Relaxed structures: P63/mmc Zn(0001) on F-43m ZnS(110)

16 cells of Zn(0001) on 5 of ZnS(110), with [11-20] along [001]; the film is strained by +4.3% and +2.2% in the plane and −7.0% along its normal. The learned potential PET-MAD placed the film on the substrate, for up to three pairs of terminations. DFT then relaxed up to 6 Å on each side of the interface, with the rest of the substrate held and the rest of the film rigid, and the same atoms of each slab alone.

The interface (S50Zn130), relaxed in r2SCAN+rVV10:
180
Lattice="0 5.3705 0 -18.9875 0 0 0 0 43.2" pbc="T T F"
S -15.192 4.121 7.41
S -11.394 4.121 7.41
S -7.597 4.121 7.41
S -3.799 4.121 7.41
S -0.002 4.121 7.41
Zn -17.092 3.067 7.975
Zn -13.294 3.067 7.975
Zn -9.497 3.067 7.975
Zn -5.699 3.067 7.975
Zn -1.902 3.067 7.975
Zn -15.188 5.366 9.35
Zn -11.391 5.366 9.35
Zn -7.593 5.366 9.35
Zn -3.796 5.366 9.35
Zn 0.002 5.366 9.35
S -17.088 1.343 9.451
S -13.29 1.343 9.451
S -9.493 1.343 9.451
S -5.695 1.343 9.451
S -1.898 1.343 9.451
S -15.189 4.047 11.309
S -11.391 4.047 11.309
S -7.594 4.047 11.309
S -3.796 4.047 11.309
S 0.001 4.047 11.309
Zn -17.087 2.696 11.358
Zn -13.29 2.696 11.358
Zn -9.493 2.696 11.358
Zn -5.695 2.696 11.358
Zn -1.898 2.696 11.358
Zn -15.19 0 13.229
Zn -11.393 0 13.229
Zn -7.595 0 13.229
Zn -3.797 0 13.229
Zn 0 0 13.229
S -17.089 1.343 13.229
S -13.291 1.343 13.229
S -9.494 1.343 13.229
S -5.696 1.343 13.229
S -1.899 1.343 13.229
Zn -17.089 2.685 15.127
Zn -13.291 2.685 15.127
Zn -9.494 2.685 15.127
Zn -5.696 2.685 15.127
Zn -1.899 2.685 15.127
S -15.19 4.028 15.127
S -11.393 4.028 15.127
S -7.595 4.028 15.127
S -3.797 4.028 15.127
S 0 4.028 15.127
Zn -15.19 0 17.026
Zn -11.393 0 17.026
Zn -7.595 0 17.026
Zn -3.797 0 17.026
Zn 0 0 17.026
S -17.089 1.343 17.026
S -13.291 1.343 17.026
S -9.494 1.343 17.026
S -5.696 1.343 17.026
S -1.899 1.343 17.026
Zn -17.089 2.685 18.925
Zn -13.291 2.685 18.925
Zn -9.494 2.685 18.925
Zn -5.696 2.685 18.925
Zn -1.899 2.685 18.925
S -15.19 4.028 18.925
S -11.393 4.028 18.925
S -7.595 4.028 18.925
S -3.797 4.028 18.925
S 0 4.028 18.925
Zn -15.185 0.007 20.82
Zn -3.805 0.011 20.82
Zn -0.002 0 20.827
S -17.095 1.335 20.787
S -13.285 1.322 20.796
S -9.496 1.304 20.787
S -5.703 1.328 20.797
S -1.894 1.338 20.786
Zn -11.396 5.34 20.848
Zn -7.591 5.345 20.846
Zn -17.12 2.747 22.602
Zn -1.878 2.761 22.594
Zn -13.331 2.642 22.695
Zn -9.495 2.655 22.663
Zn -5.657 2.655 22.694
S -15.201 4.012 22.704
S -11.414 3.953 22.737
S -7.58 3.959 22.732
S -3.792 4.034 22.714
S 0.001 4.114 22.791
S -9.499 1.205 24.442
S -13.343 1.222 24.509
S -5.66 1.266 24.523
S -17.03 1.437 24.489
S -1.946 1.466 24.481
Zn -7.565 5.273 24.64
Zn -0.007 0.15 24.716
Zn -15.255 5.254 24.661
Zn -11.412 5.254 24.656
Zn -3.74 5.322 24.653
Zn -16.687 2.778 26.497
Zn -2.32 2.83 26.523
Zn -9.458 1.844 26.74
Zn -14.072 1.722 26.795
Zn -4.799 1.687 26.875
Zn -7.114 3.125 26.982
Zn -11.809 3.153 27.007
Zn -0.028 4.155 26.967
Zn -14.283 4.291 27.008
Zn -4.674 4.266 26.99
Zn -9.458 4.419 27.037
Zn -16.668 5.36 27.031
Zn -2.379 0.094 27.067
Zn -11.773 0.382 27.217
Zn -7.158 0.367 27.194
Zn -0.028 1.517 27.221
Zn -15.812 1.699 28.87
Zn -13.491 0.342 29.225
Zn -3.897 2.961 29.224
Zn -18.134 0.245 29.329
Zn -3.946 0.269 29.265
Zn -8.732 0.357 29.288
Zn -1.618 1.591 29.267
Zn -11.043 1.735 29.297
Zn -6.291 1.678 29.276
Zn -18.135 2.96 29.284
Zn -13.459 3.012 29.278
Zn -8.678 3.035 29.283
Zn -6.293 4.34 29.324
Zn -1.545 4.252 29.295
Zn -15.79 4.323 29.36
Zn -11.062 4.376 29.38
Zn -16.598 0.302 31.551
Zn -11.852 0.302 31.551
Zn -7.105 0.302 31.551
Zn -2.358 0.302 31.551
Zn -18.972 1.645 31.551
Zn -14.225 1.645 31.551
Zn -9.478 1.645 31.551
Zn -4.731 1.645 31.551
Zn -16.598 2.988 31.551
Zn -11.852 2.988 31.551
Zn -7.105 2.988 31.551
Zn -2.358 2.988 31.551
Zn -18.972 4.33 31.551
Zn -14.225 4.33 31.551
Zn -9.478 4.33 31.551
Zn -4.731 4.33 31.551
Zn -18.187 0.303 33.743
Zn -13.44 0.303 33.743
Zn -8.693 0.303 33.743
Zn -3.946 0.303 33.743
Zn -15.813 1.646 33.743
Zn -11.067 1.646 33.743
Zn -6.32 1.646 33.743
Zn -1.573 1.646 33.743
Zn -18.187 2.988 33.743
Zn -13.44 2.988 33.743
Zn -8.693 2.988 33.743
Zn -3.946 2.988 33.743
Zn -15.813 4.331 33.743
Zn -11.067 4.331 33.743
Zn -6.32 4.331 33.743
Zn -1.573 4.331 33.743
Zn -16.6 0.308 36.02
Zn -11.853 0.308 36.02
Zn -7.106 0.308 36.02
Zn -2.359 0.308 36.02
Zn -18.973 1.651 36.02
Zn -14.226 1.651 36.02
Zn -9.479 1.651 36.02
Zn -4.732 1.651 36.02
Zn -16.6 2.994 36.02
Zn -11.853 2.994 36.02
Zn -7.106 2.994 36.02
Zn -2.359 2.994 36.02
Zn -18.973 4.336 36.02
Zn -14.226 4.336 36.02
Zn -9.479 4.336 36.02
Zn -4.732 4.336 36.02

The strained slab of P63/mmc Zn(0001) alone (Zn80), relaxed in r2SCAN+rVV10:
80
Lattice="0 5.3705 0 -18.9875 0 0 0 0 22.4" pbc="T T F"
Zn -16.6 0.298 6.621
Zn -11.853 0.298 6.621
Zn -7.106 0.298 6.621
Zn -2.36 0.298 6.621
Zn -18.974 1.64 6.621
Zn -14.227 1.64 6.621
Zn -9.48 1.64 6.621
Zn -4.733 1.64 6.621
Zn -16.6 2.983 6.621
Zn -11.853 2.983 6.621
Zn -7.106 2.983 6.621
Zn -2.36 2.983 6.621
Zn -18.974 4.325 6.621
Zn -14.227 4.325 6.621
Zn -9.48 4.325 6.621
Zn -4.733 4.325 6.621
Zn -18.187 0.297 8.941
Zn -13.44 0.297 8.941
Zn -8.693 0.297 8.941
Zn -3.946 0.297 8.941
Zn -15.813 1.64 8.941
Zn -11.067 1.64 8.941
Zn -6.32 1.64 8.941
Zn -1.573 1.64 8.941
Zn -18.187 2.982 8.941
Zn -13.44 2.982 8.941
Zn -8.693 2.982 8.941
Zn -3.946 2.982 8.941
Zn -15.813 4.325 8.941
Zn -11.067 4.325 8.941
Zn -6.32 4.325 8.941
Zn -1.573 4.325 8.941
Zn -16.6 0.297 11.2
Zn -11.853 0.297 11.2
Zn -7.106 0.297 11.2
Zn -2.359 0.297 11.2
Zn -18.973 1.64 11.2
Zn -14.226 1.64 11.2
Zn -9.479 1.64 11.2
Zn -4.733 1.64 11.2
Zn -16.6 2.982 11.2
Zn -11.853 2.982 11.2
Zn -7.106 2.982 11.2
Zn -2.359 2.982 11.2
Zn -18.973 4.325 11.2
Zn -14.226 4.325 11.2
Zn -9.479 4.325 11.2
Zn -4.733 4.325 11.2
Zn -18.188 0.298 13.392
Zn -13.441 0.298 13.392
Zn -8.694 0.298 13.392
Zn -3.948 0.298 13.392
Zn -15.815 1.64 13.392
Zn -11.068 1.64 13.392
Zn -6.321 1.64 13.392
Zn -1.574 1.64 13.392
Zn -18.188 2.983 13.392
Zn -13.441 2.983 13.392
Zn -8.694 2.983 13.392
Zn -3.948 2.983 13.392
Zn -15.815 4.326 13.392
Zn -11.068 4.326 13.392
Zn -6.321 4.326 13.392
Zn -1.574 4.326 13.392
Zn -16.601 0.303 15.669
Zn -11.854 0.303 15.669
Zn -7.107 0.303 15.669
Zn -2.361 0.303 15.669
Zn -18.974 1.645 15.669
Zn -14.228 1.645 15.669
Zn -9.481 1.645 15.669
Zn -4.734 1.645 15.669
Zn -16.601 2.988 15.669
Zn -11.854 2.988 15.669
Zn -7.107 2.988 15.669
Zn -2.361 2.988 15.669
Zn -18.974 4.331 15.669
Zn -14.228 4.331 15.669
Zn -9.481 4.331 15.669
Zn -4.734 4.331 15.669
